Relaxed crystal structures

NiSnTeO6 (P-31c), relaxed in HSE06:
{"group": "P-31c", "cell": {"a": 5.058, "c": 8.889}, "sites": [["Ni", "2c", "1/3", "2/3", 0.25], ["Sn", "2b", 0, 0, 0], ["Te", "2d", "2/3", "1/3", 0.25], ["O", "12i", 0.0188, 0.3512, 0.6302]]}

Ni3TeO6 (R3), relaxed in HSE06:
{"group": "R3", "cell": {"a": 5.104, "c": 13.799}, "sites": [["Ni", "3a", 0, 0, 0.352], ["Ni", "3a", 0, 0, 0.6428], ["Ni", "3a", 0, 0, 0.8451], ["Te", "3a", 0, 0, 0.1518], ["O", "9b", 0.2916, -0.0037, 0.2423], ["O", "9b", 0.3374, 0.3071, 0.0819]]}

Ni5O6 (C2/m), relaxed in HSE06:
{"group": "C2/m", "cell": {"a": 5.123, "b": 8.612, "c": 5.107, "beta": 111}, "sites": [["Ni", "2a", 0, 0, 0], ["Ni", "4g", 0, 0.3393, 0], ["Ni", "4h", 0, 0.1695, 0.5], ["O", "4i", 0.7368, 0, 0.2143], ["O", "8j", 0.2182, 0.1867, 0.2305]]}

NiSnO3 (R-3), relaxed in HSE06:
{"group": "R-3", "cell": {"a": 5.244, "c": 13.98}, "sites": [["Ni", "6c", 0, 0, 0.3528], ["Sn", "6c", 0, 0, 0.1467], ["O", "18f", 0.3021, 0.0034, 0.2487]]}

NiSnO3 (R3c), relaxed in HSE06:
{"group": "R3c", "cell": {"a": 5.206, "c": 13.997}, "sites": [["Ni", "6a", 0, 0, 0], ["Sn", "6a", 0, 0, 0.2042], ["O", "18b", 0.0335, 0.3638, 0.2689]]}

Ni7O8 (Cmmm), relaxed in HSE06:
{"group": "Cmmm", "cell": {"a": 5.865, "b": 8.332, "c": 5.798}, "sites": [["Ni", "2b", 0.5, 0, 0], ["Ni", "2c", 0.5, 0, 0.5], ["Ni", "2d", 0, 0, 0.5], ["Ni", "8m", 0.25, 0.25, 0.2465], ["O", "8o", 0.278, 0, 0.2691], ["O", "4i", 0, 0.2788, 0], ["O", "4j", 0, 0.244, 0.5]]}

Ni3O4 (Cmmm), relaxed in HSE06:
{"group": "Cmmm", "cell": {"a": 5.96, "b": 8.195, "c": 2.831}, "sites": [["Ni", "2a", 0, 0, 0], ["Ni", "4f", 0.25, 0.25, 0.5], ["O", "4h", 0.2035, 0, 0.5], ["O", "4i", 0, 0.2252, 0]]}

NiTeO3 (Pnma), relaxed in HSE06:
{"group": "Pnma", "cell": {"a": 5.968, "b": 7.481, "c": 5.222}, "sites": [["Ni", "4b", 0, 0, 0.5], ["Te", "4c", -0.0145, 0.25, 0.9848], ["O", "4c", 0.0526, 0.25, 0.34], ["O", "8d", 0.1795, 0.0639, 0.8591]]}

NiSnO3 (R32), relaxed in HSE06:
{"group": "R32", "cell": {"a": 5.206, "c": 14.166}, "sites": [["Sn", "6c", 0, 0, 0.1016], ["Ni", "6c", 0, 0, 0.397], ["O", "9d", 0.2974, 0, 0], ["O", "9e", 0.6936, 0, 0.5]]}

NiSnO3 (Pna21), relaxed in HSE06:
{"group": "Pna2_1", "cell": {"a": 5.367, "b": 5.251, "c": 7.525}, "sites": [["Sn", "4a", 0.0317, 0.5016, 0.114], ["Ni", "4a", 0.469, 0.5007, 0.8949], ["O", "4a", 0.0958, 0.3604, 0.8504], ["O", "4a", 0.3904, 0.3578, 0.1534], ["O", "4a", 0.2492, 0.7964, 0.0034]]}
